Relaxed surfaces of Hg4ZnTeS4 (I-4m2)

Miller indices refer to the conventional cell with roughly a = 4.2 Å, c = 29.7 Å. A slab's termination, or an adsorbate's site, needn't be the most stable one. Unless it was free, the lattice is the bulk crystal's, which may come from another functional.

A (1 1 10) slab (20 Hg, 20 S, 5 Te and 5 Zn atoms), relaxed in r2SCAN+rVV10 with the first 10 atoms held:
50
Lattice="5.9032 0 0 0 20.9265 0 0 0 23.1308" pbc="T T F"
S 4.427 14.45 11.324
Hg 0 16.537 11.318
S 4.427 18.627 11.315
Hg 0 20.719 11.315
Te 4.427 2.137 11.565
Zn 0 12.6 11.565
Hg 0 4.481 11.816
S 4.427 6.574 11.816
Hg 0 8.664 11.813
S 4.427 10.75 11.807
Te 4.242 6.633 6.898
S 4.266 1.901 7.027
S 4.646 18.526 7.224
S 4.434 10.616 7.444
Hg 5.213 4.134 7.533
S 4.265 14.808 7.551
Hg 5.488 20.831 7.737
Zn 5.549 16.606 8.025
Hg 5.782 8.566 8.094
Hg 5.5 12.742 8.085
Hg 2.934 18.641 9.049
Hg 2.875 2.083 9.197
S 1.548 16.507 9.279
S 1.575 20.765 9.294
Te 1.413 4.416 9.375
Hg 3.307 6.558 9.532
Zn 2.943 14.6 9.454
Hg 3.084 10.705 9.559
S 1.502 12.75 9.724
S 1.615 8.6 9.811
S 1.615 16.601 13.32
S 1.502 12.45 13.407
Hg 3.084 14.495 13.572
Hg 3.307 18.642 13.599
Zn 2.943 10.6 13.677
S 1.575 4.435 13.837
Te 1.413 20.785 13.756
Hg 2.875 2.191 13.934
S 1.548 8.693 13.851
Hg 2.934 6.559 14.081
Hg 5.5 12.458 15.045
Hg 5.782 16.634 15.037
Zn 5.549 8.595 15.106
Hg 5.488 4.37 15.393
Hg 5.213 0.14 15.598
S 4.265 10.392 15.58
S 4.434 14.584 15.686
S 4.646 6.675 15.906
S 4.266 2.373 16.104
Te 4.242 18.568 16.233

A (100) slab (20 Hg, 20 S, 5 Te and 5 Zn atoms), relaxed in r2SCAN+rVV10 with the first 10 atoms held:
50
Lattice="4.1742 0 0 0 29.6727 0 0 0 22.6084" pbc="T T F"
Hg 2.087 2.616 11.304
S 0 4.096 11.304
Hg 2.087 9.256 11.304
S 0 10.74 11.304
Zn 2.087 14.836 11.304
S 0 15.978 11.304
Hg 2.087 20.416 11.304
Te 0 22.255 11.304
Hg 2.087 27.056 11.304
S 0 28.531 11.304
Te 0 22.289 6.64
S 0 10.885 6.908
S 0 4.197 7.005
S 0 15.961 7.022
S 0 28.512 7.211
Hg 2.087 9.648 7.465
Hg 2.087 3.051 7.641
Zn 2.087 15.149 7.667
Hg 2.087 20.822 7.677
Hg 2.087 27.307 7.781
Hg 0 23.841 8.927
Te 2.087 7.459 9.127
Hg 0 12.106 9.107
Hg 0 17.38 9.116
S 2.087 1.133 9.246
Hg 0 5.57 9.152
S 2.087 18.899 9.234
Zn 0 29.651 9.209
S 2.087 13.592 9.339
S 2.087 25.358 9.313
S 2.087 13.592 13.269
S 2.087 25.358 13.296
S 2.087 1.133 13.362
S 2.087 18.899 13.375
Zn 0 29.651 13.399
Hg 0 5.57 13.456
Te 2.087 7.459 13.482
Hg 0 12.106 13.501
Hg 0 17.38 13.493
Hg 0 23.841 13.682
Hg 2.087 27.307 14.828
Zn 2.087 15.149 14.942
Hg 2.087 20.822 14.931
Hg 2.087 3.051 14.967
Hg 2.087 9.648 15.143
S 0 28.512 15.398
S 0 4.197 15.604
S 0 15.961 15.586
S 0 10.885 15.701
Te 0 22.289 15.968

A (118) slab (40 Hg, 40 S, 10 Te and 10 Zn atoms), relaxed in r2SCAN+rVV10 with the first 40 atoms held:
100
Lattice="11.8065 0 0 2.9516 18.9607 0 0 0 25.8079" pbc="T T F"
Zn 2.952 11.609 10.835
Zn 8.855 11.609 10.835
S 7.379 9.797 11.279
S 13.282 9.797 11.279
Hg 2.952 7.724 11.516
Hg 8.855 7.724 11.516
S 1.476 5.647 11.749
S 7.379 5.647 11.749
Te 1.476 1.21 11.99
Te 7.379 1.21 11.99
Hg 2.952 3.567 11.98
Hg 8.855 3.567 11.98
Hg 5.903 17.813 12
Hg 11.806 17.813 12
S 4.427 15.733 12.231
S 10.331 15.733 12.231
Hg 5.903 13.656 12.465
Hg 11.806 13.656 12.465
S 4.427 11.584 12.701
S 10.331 11.584 12.701
Zn 5.903 9.771 13.145
Zn 11.806 9.771 13.145
S 4.427 7.959 13.589
S 10.331 7.959 13.589
Hg 5.903 5.886 13.825
Hg 11.806 5.886 13.825
S 4.427 3.809 14.059
S 10.331 3.809 14.059
Hg 5.903 1.729 14.29
Hg 11.806 1.729 14.29
Hg 2.952 15.975 14.31
Hg 8.855 15.975 14.31
Te 7.379 18.333 14.3
Te 13.282 18.333 14.3
S 7.379 13.895 14.541
S 13.282 13.895 14.541
Hg 2.952 11.818 14.774
Hg 8.855 11.818 14.774
S 7.379 9.746 15.011
S 13.282 9.746 15.011
Te 1.071 5.004 6.878
Te 7.222 5.254 6.904
Hg 2.041 7.434 7.312
S 2.114 9.758 7.274
S 7.155 0.533 7.485
S 1.277 0.635 7.496
Hg 8.101 2.769 7.829
Hg 2.416 2.788 7.955
Hg 9.117 6.585 8.131
S 4.638 15.229 8.139
S 10.521 15.319 8.097
Hg 5.329 17.583 8.298
Hg 11.422 17.644 8.408
Hg 12.078 10.207 8.725
S 10.135 11.655 8.909
S 4.327 11.734 8.955
Zn 11.396 13.527 9.145
Zn 5.654 13.525 9.242
S 4.333 7.444 9.344
Hg 12.113 5.514 9.529
Hg 6.088 5.677 9.53
Te 4.49 3.283 9.637
Te 10.233 3.286 9.565
S 10.6 7.714 9.56
Hg 5.369 9.648 9.648
Hg 5.802 0.822 9.7
Hg 11.713 0.945 9.682
S 7.365 17.666 9.892
Hg 2.977 15.52 10.02
Hg 8.906 15.663 9.985
S 13.382 17.676 9.963
S 13.314 13.47 10.412
S 7.53 13.529 10.5
Zn 2.949 7.965 15.493
Zn 8.861 7.989 15.481
S 7.478 6.082 15.827
S 1.48 6.121 15.879
Hg 11.428 14.211 16.145
Hg 11.13 18.472 16.086
Hg 8.774 3.844 16.158
Hg 2.982 4.002 16.152
Hg 5.529 14.058 16.184
S 1.694 1.734 16.284
S 7.329 1.877 16.416
Hg 5.454 10.005 16.589
Hg 11.393 10.164 16.561
Te 4.108 16.244 16.942
S 4.236 12.076 16.978
S 10.13 12.187 16.962
Te 9.926 16.253 17.033
Hg 6.201 17.953 17.007
Zn 5.584 6.161 17.077
Zn 11.365 6.359 17.121
Hg 11.924 3.018 17.42
S 4.274 7.969 17.385
S 10.114 8.171 17.405
Hg 4.949 2.132 18.141
S 4.482 4.476 18.154
S 10.367 4.568 18.157
S 7.843 18.807 18.564

A (118) slab (40 Hg, 40 S, 10 Te and 10 Zn atoms), relaxed in r2SCAN+rVV10 with the first 38 atoms held:
100
Lattice="11.8065 0 0 2.9516 18.9607 0 0 0 25.8079" pbc="T T F"
S 4.427 11.635 11.038
S 10.331 11.635 11.038
Hg 5.903 9.562 11.275
Hg 11.806 9.562 11.275
S 4.427 7.485 11.508
S 10.331 7.485 11.508
Te 4.427 3.048 11.749
Te 10.331 3.048 11.749
Hg 5.903 5.405 11.739
Hg 11.806 5.405 11.739
Hg 5.903 0.69 11.759
Hg 11.806 0.69 11.759
S 7.379 17.571 11.99
S 13.282 17.571 11.99
Hg 2.952 15.494 12.223
Hg 8.855 15.494 12.223
S 7.379 13.421 12.46
S 13.282 13.421 12.46
Zn 2.952 11.609 12.904
Zn 8.855 11.609 12.904
S 7.379 9.797 13.348
S 13.282 9.797 13.348
Hg 2.952 7.724 13.584
Hg 8.855 7.724 13.584
S 1.476 5.647 13.818
S 7.379 5.647 13.818
Hg 2.952 3.567 14.049
Hg 8.855 3.567 14.049
Te 1.476 1.21 14.059
Te 7.379 1.21 14.059
Hg 5.903 17.813 14.069
Hg 11.806 17.813 14.069
S 4.427 15.733 14.3
S 10.331 15.733 14.3
Hg 5.903 13.656 14.533
Hg 11.806 13.656 14.533
S 4.427 11.584 14.77
S 10.331 11.584 14.77
Te 10.48 7.178 6.637
Hg 10.523 4.598 7.141
S 4.103 2.109 7.329
S 9.924 2.258 7.297
S 7.519 16.896 7.871
S 13.484 17.098 7.904
Hg 5.581 3.746 8.116
Hg 5.432 0.205 8.212
Hg 11.375 0.506 8.215
S 7.218 13.389 8.67
S 13.105 13.446 8.653
Zn 2.577 15.287 8.923
Zn 8.539 15.191 8.958
Te 1.234 5.116 9.12
Hg 9.506 7.781 9.069
S 13.1 9.334 9.051
Te 7.3 5.364 9.23
S 7.344 9.154 9.19
Hg 8.337 11.349 9.434
Hg 8.682 2.926 9.516
Hg 2.491 11.436 9.451
Hg 2.663 2.857 9.556
S 1.556 0.516 9.736
S 7.424 0.589 9.707
Hg 11.827 17.452 9.749
Hg 5.927 17.341 9.779
Hg 2.582 7.39 9.85
S 4.477 15.277 10.202
S 10.419 15.324 10.221
Zn 5.899 13.419 10.571
Zn 11.8 13.421 10.575
Zn 5.91 9.833 15.239
Zn 11.793 9.765 15.231
S 10.404 7.884 15.596
S 4.49 7.953 15.596
Hg 8.485 15.87 15.949
Hg 5.922 5.887 16.025
S 4.508 3.747 16.077
S 10.372 3.666 16.1
Hg 11.831 5.76 16.061
Hg 11.625 1.326 16.289
Hg 5.63 1.415 16.253
Hg 8.41 11.871 16.341
Hg 2.417 11.783 16.392
S 13.263 14 16.618
Te 13.211 17.84 16.576
Hg 3.59 15.403 16.741
Te 7.127 18.13 16.685
S 7.182 13.938 16.762
Zn 2.599 7.905 16.874
Zn 8.519 8.05 16.861
S 13.11 9.739 17.143
S 7.215 9.86 17.151
Hg 2.522 3.73 17.592
Hg 8.378 4.066 17.597
Hg 8.545 0.497 17.701
S 1.685 6.108 17.9
S 7.509 6.33 17.94
S 1.057 1.993 18.511
S 7.072 2.145 18.478
Hg 4.605 18.612 18.667
Te 4.578 16.031 19.164

A (116) slab (20 Hg, 20 S, 5 Te and 5 Zn atoms), relaxed in r2SCAN+rVV10 with the first 21 atoms held:
50
Lattice="5.9032 0 0 0 17.2779 0 0 0 28.31" pbc="T T F"
Hg 0 6.436 11.549
Te 4.427 4.101 11.874
Zn 2.952 12.74 11.874
Hg 0 1.766 12.199
S 1.476 11.003 12.556
S 4.427 17.014 12.706
Hg 2.952 8.981 13.068
Hg 0 14.986 13.215
S 1.476 6.953 13.576
S 4.427 12.964 13.726
Hg 2.952 4.923 14.083
Te 1.476 2.588 14.408
Zn 0 11.227 14.408
Hg 2.952 0.253 14.734
S 4.427 9.49 15.091
S 1.476 15.501 15.24
Hg 0 7.468 15.602
Hg 2.952 13.474 15.749
S 4.427 5.441 16.111
S 1.476 11.451 16.261
Hg 0 3.41 16.618
S 4.182 2.758 7.639
Hg 5.716 4.453 8.227
Hg 5.299 0.835 8.69
S 4.522 15.803 8.751
Te 1.602 6.16 9.084
Hg 1.921 9.759 9.15
Hg 2.674 3.648 9.741
S 4.258 12.371 9.992
Zn 5.544 14.222 10.017
S 1.48 1.369 10.13
Hg 2.926 16.601 10.578
Hg 5.531 10.411 10.872
S 4.262 8.3 10.964
S 1.538 14.523 11.239
Zn 2.968 9.751 16.97
Hg 5.62 15.897 17.026
Te 4.349 1.044 17.063
S 1.557 7.956 17.565
Hg 5.459 11.916 17.81
S 4.251 14.047 17.917
Hg 2.966 5.945 18.296
S 1.699 3.805 18.494
Zn 5.573 8.161 18.824
S 4.278 10.012 18.864
Hg 2.666 1.41 19.295
Hg 5.556 4.233 19.965
S 4.661 6.506 20.082
Te 0.547 0.266 20.516
S 4.84 2.063 20.88

A (217) slab (28 Hg, 28 S, 7 Te and 7 Zn atoms), relaxed in r2SCAN+rVV10 with the first 25 atoms held:
70
Lattice="9.3338 0 0 0.9334 16.2113 0 0 0 25.9922" pbc="T T F"
S 1.867 7.134 11.032
Hg 9.334 8.868 11.288
S 5.6 1.588 11.434
S 8.4 4.054 11.368
Hg 6.534 5.78 11.628
Zn 3.734 3.009 11.828
S 3.734 14.72 11.771
Hg 0.933 0.239 12.028
Te 0.933 11.303 12.255
Hg 8.4 13.362 12.369
S 7.467 7.887 12.74
Hg 5.6 9.621 12.996
S 1.867 2.341 13.143
S 4.667 4.807 13.076
Hg 2.8 6.532 13.336
Zn 9.334 3.762 13.537
S 9.334 15.472 13.479
Hg 6.534 0.991 13.737
Te 6.534 12.056 13.964
Hg 4.667 14.114 14.077
S 3.734 8.639 14.448
Hg 1.867 10.373 14.705
S 0.933 5.559 14.785
S 7.467 3.093 14.851
Hg 8.4 7.285 15.045
Te 3.951 9.932 6.539
S 9.543 5.236 7.188
S 6.791 2.66 7.937
Hg 1.642 10.439 7.866
S 3.269 0.149 7.971
Hg 7.377 5.392 8.103
Hg 4.691 8.017 8.168
S 2.051 13.102 8.277
Hg 4.549 2.866 8.565
Te 8.549 9.387 8.559
Zn 1.695 1.224 9.118
Hg 9.391 13.946 9.152
Hg 1.033 5.738 9.32
S 5.366 6.011 9.296
Hg 6.924 11.319 9.583
S 2.553 3.298 9.849
S 9.016 0.533 9.875
Hg 5.404 15.997 10.021
Zn 7.514 2.337 10.091
S 7.205 13.849 10.135
Te 4.545 10.237 10.527
Hg 3.085 12.591 10.521
Zn 5.557 4.44 15.107
S 4.568 0.067 15.219
Hg 2.118 1.423 15.36
Te 2.622 12.94 15.781
Hg 9.747 14.975 15.92
S 9.117 9.545 16.136
S 3.624 3.676 16.291
S 6.372 6.255 16.369
Hg 7.42 11.7 16.546
Hg 4.639 8.314 16.812
Zn 1.919 5.143 16.929
Hg 6.787 15.574 17.146
S 0.948 0.475 17.213
Hg 8.462 2.22 17.16
Hg 4.259 11.629 17.32
Zn 7.988 5.256 17.386
Hg 1.274 8.319 17.442
Hg 4.987 2.612 17.836
S 5.838 10.086 18.13
Te 8.454 13.698 18.111
S 2.921 6.881 18.198
S 0.282 4.315 18.378
S 6.63 1.345 18.833

A (310) slab (32 Hg, 32 S, 8 Te and 8 Zn atoms), relaxed in r2SCAN+rVV10 with the first 35 atoms held:
80
Lattice="13.2 0 0 6.6 14.8364 0 0 0 27.46" pbc="T T F"
S 5.94 1.142 11.75
S 12.54 4.096 11.75
Te 5.94 7.418 11.75
S 12.54 10.74 11.75
S 19.14 13.695 11.75
Zn 10.56 0 12.41
Hg 3.96 2.616 12.41
Hg 10.56 5.58 12.41
Hg 17.16 9.256 12.41
Hg 10.56 12.22 12.41
S 1.98 1.142 13.07
S 8.58 4.096 13.07
Te 15.18 7.418 13.07
S 8.58 10.74 13.07
S 15.18 13.695 13.07
Zn 6.6 0 13.73
Hg 13.2 2.616 13.73
Hg 6.6 5.58 13.73
Hg 13.2 9.256 13.73
Hg 6.6 12.22 13.73
S 11.22 1.142 14.39
S 4.62 4.096 14.39
Te 11.22 7.418 14.39
S 17.82 10.74 14.39
S 11.22 13.695 14.39
Zn 2.64 0 15.05
Hg 9.24 2.616 15.05
Hg 2.64 5.58 15.05
Hg 9.24 9.256 15.05
Hg 15.84 12.22 15.05
S 7.26 1.142 15.71
S 13.86 4.096 15.71
Te 7.26 7.418 15.71
S 13.86 10.74 15.71
S 7.26 13.695 15.71
Te 4.858 7.124 6.898
S 11.986 10.748 7.727
Hg 6.367 8.978 7.912
Te 13.945 7.052 8.381
S 7.77 10.583 8.93
Hg 10.699 12.198 8.992
S 0.671 1.118 9.119
Hg 11.547 8.8 9.068
Hg 15.422 9.043 9.253
Hg 4.868 6.341 9.455
Hg 2.157 2.845 9.601
Te 9.768 7.008 10.013
Hg 6.352 11.96 10.179
Hg 11.896 2.229 10.287
S 16.656 10.803 10.309
S 9.873 0.931 10.384
S 9.893 13.788 10.528
S 3.439 4.488 10.618
Hg 14.179 6.022 10.926
Zn 1.333 0.006 11.111
Hg 8.441 8.936 11.368
Hg 8.093 2.191 11.539
Hg 14.683 11.826 11.537
Hg 4.713 8.611 15.918
Hg 11.659 5.196 15.992
Zn 11.743 0.027 16.372
Hg 5.312 2.667 16.423
Hg 11.917 12.087 16.365
S 3.161 1.254 16.938
S 9.854 3.981 17.146
S 10.05 10.43 17.091
S 16.631 13.514 17.098
Te 15.878 7.462 17.182
Zn 14.536 14.336 17.182
Hg 7.668 5.146 17.295
Hg 8.604 12.312 17.381
Zn 10.861 14.504 18.227
S 12.445 1.203 18.271
Zn 1.31 0.403 18.359
S 12.824 13.505 18.379
Hg 13.595 3.29 18.544
S 5.815 4.018 18.497
Hg 3.633 5.102 18.54
S 9.071 13.705 19.456
S 14.637 5.062 19.608
